Relaxed structures: I41/a BaMoO4(001) on Fd-3m Si(100)

1 cell of BaMoO4(001) on 2 of Si(100), with [010] along [001]; the film is strained by −2.8% and −2.8% in the plane and +2.6% along its normal. The learned potential PET-MAD placed the film on the substrate, for up to three pairs of terminations. DFT then relaxed up to 6 Å on each side of the interface, with the rest of the substrate held and the rest of the film rigid, and the same atoms of each slab alone.

The interface (6 Ba, 4 H, 6 Mo, 24 O and 34 Si atoms), relaxed in r2SCAN+rVV10:
74
Lattice="3.8403 3.8403 0 -3.8403 3.8403 0 0 0 57.6" pbc="T T F"
H -1.918 5.5 7.296
H 1.923 5.5 7.296
H -1.926 3.691 8.446
H 1.915 3.691 8.446
Si -1.92 2.223 8.67
Si 1.92 2.223 8.67
Si -0.001 1.895 9.961
Si -0.001 5.736 9.961
Si 0 3.818 11.318
Si 0 7.658 11.318
Si -1.921 3.842 12.674
Si 1.92 3.842 12.674
Si -1.92 1.92 14.028
Si 1.92 1.92 14.028
Si 0 1.92 15.386
Si 0 5.76 15.386
Si 0 0 16.744
Si 0 3.84 16.744
Si -1.92 3.84 18.102
Si 1.92 3.84 18.102
Si -1.92 1.92 19.459
Si 1.92 1.92 19.459
Si 0 1.92 20.817
Si 0 5.76 20.817
Si 0 0 22.175
Si 0 3.84 22.175
Si -1.92 3.84 23.532
Si 1.92 3.84 23.532
Si -1.92 1.92 24.89
Si 1.92 1.92 24.89
Si 0 5.757 26.197
Si -0.004 1.918 26.305
Si -0.016 3.917 27.618
Si 0.015 7.6 27.613
Si 1.916 3.793 28.952
Si -1.934 3.921 29.032
Si -1.143 1.91 30.058
Si 1.247 1.988 30.343
O -1.606 1.738 31.74
O -0.165 6.855 32.507
Ba -1.091 4.376 32.995
Mo 2.857 4.437 33.063
O 0.23 1.458 34.005
O 1.439 4.096 34.054
O -1.72 3.125 35.328
O -0.61 6.021 35.336
Ba 0.774 2.654 36.332
Mo 0.759 6.481 36.348
O -3.48 4.035 37.358
O 1.166 5.089 37.356
O -0.752 3.169 38.57
O -1.562 5.956 38.57
Mo -1.16 4.561 39.584
Ba 2.681 4.562 39.581
O -2.555 4.156 40.596
O 0.235 4.966 40.595
O -0.635 2.239 41.806
O 2.157 3.046 41.804
Mo 0.762 2.642 42.816
Ba 0.761 6.481 42.821
O 1.166 1.249 43.831
O 0.36 4.035 43.832
O -1.562 2.115 45.045
O 3.088 3.169 45.044
Ba -1.155 4.561 46.055
Mo 2.683 4.562 46.055
O 0.235 1.149 47.059
O 1.293 4.137 47.063
O -1.634 3.068 48.281
O -0.679 6.058 48.278
Mo 0.763 6.48 49.239
Ba 0.764 2.638 49.306
O -3.473 4.018 50.248
O 1.159 5.099 50.244

The strained slab of I41/a BaMoO4(001) alone (6 Ba, 6 Mo and 24 O atoms), relaxed in r2SCAN+rVV10:
36
Lattice="3.8403 3.8403 0 -3.8403 3.8403 0 0 0 32" pbc="T T F"
O -1.673 2.112 6.982
O 2.929 3.201 6.974
Ba -1.184 4.57 7.906
Mo 2.606 4.589 7.993
O 0.252 1.181 8.886
O 1.194 4.199 9.012
O -1.735 3.082 10.145
O -0.683 6.088 10.127
Mo 0.712 6.478 11.145
Ba 0.711 2.63 11.155
O -3.538 4.027 12.158
O 1.108 5.081 12.157
O -0.81 3.161 13.37
O -1.62 5.948 13.371
Mo -1.218 4.553 14.385
Ba 2.623 4.554 14.382
O -2.613 4.149 15.396
O 0.177 4.958 15.396
O -0.693 2.231 16.607
O 2.099 3.038 16.605
Mo 0.704 2.634 17.617
Ba 0.703 6.474 17.621
O 1.108 1.241 18.631
O 0.302 4.027 18.633
O -1.62 2.107 19.845
O 3.03 3.161 19.845
Ba -1.213 4.553 20.856
Mo 2.625 4.554 20.856
O 0.177 1.141 21.86
O 1.235 4.129 21.864
O -1.692 3.061 23.082
O -0.737 6.05 23.079
Mo 0.705 6.472 24.039
Ba 0.706 2.631 24.107
O -3.531 4.01 25.048
O 1.101 5.092 25.045
